Relaxed crystal structures

CaMnF4 (P4/mmm), relaxed in r2SCAN+U:
{"group": "P4/mmm", "cell": {"a": 3.749, "c": 5.319}, "sites": [["Mn", "1a", 0, 0, 0], ["Ca", "1d", 0.5, 0.5, 0.5], ["F", "4i", 0, 0.5, 0.2409]]}

MnF2 (I41/amd), relaxed in r2SCAN+U:
{"group": "I4_1/amd", "origin": 1, "cell": {"a": 4.102, "c": 10.546}, "sites": [["Mn", "4a", 0, 0, 0], ["F", "8e", 0, 0, 0.2054]]}

KMn2F5 (Cmmm), relaxed in r2SCAN+U:
{"group": "Cmmm", "cell": {"a": 4.241, "b": 13.283, "c": 4.115}, "sites": [["K", "2c", 0.5, 0, 0.5], ["Mn", "4i", 0, 0.1582, 0], ["F", "2a", 0, 0, 0], ["F", "4i", 0, 0.3237, 0], ["F", "4j", 0, 0.1408, 0.5]]}

MnF2 (Pbca), relaxed in r2SCAN+U:
{"group": "Pbca", "cell": {"a": 10.283, "b": 5.304, "c": 5.18}, "sites": [["Mn", "8c", 0.8837, 0.0314, 0.2647], ["F", "8c", 0.7894, 0.3689, 0.1293], ["F", "8c", 0.9759, 0.7417, 0.5061]]}

CaMnF4 (P21/c), relaxed in PBEsol:
{"group": "P2_1/c", "cell": {"a": 10.544, "b": 5.353, "c": 5.386, "beta": 93.78}, "sites": [["Mn", "4e", 0.8858, 0.0349, 0.2503], ["Ca", "4e", 0.3713, 0.4958, 0.7291], ["F", "4e", 0.7653, 0.2947, -0.0033], ["F", "4e", 0.9883, 0.7507, 0.4537], ["F", "4e", 0.2567, 0.1844, 0.8918], ["F", "4e", 0.4946, 0.7515, 0.4897]]}

ZnMnF4 (P21/c), relaxed in r2SCAN+U:
{"group": "P2_1/c", "cell": {"a": 10.161, "b": 5.145, "c": 5.171, "beta": 87.49}, "sites": [["Mn", "4e", 0.877, 0.0188, 0.2783], ["Zn", "4e", 0.3822, 0.4794, 0.7063], ["F", "4e", 0.7851, 0.3636, 0.1541], ["F", "4e", 0.9776, 0.7444, 0.5153], ["F", "4e", 0.2939, 0.1536, 0.8769], ["F", "4e", 0.4691, 0.7488, 0.4345]]}

MnF2 (Pbcn), relaxed in r2SCANh:
{"group": "Pbcn", "cell": {"a": 4.937, "b": 5.795, "c": 5.34}, "sites": [["Mn", "4c", 0, 0.1702, 0.25], ["F", "8d", 0.2279, 0.1071, 0.5796]]}
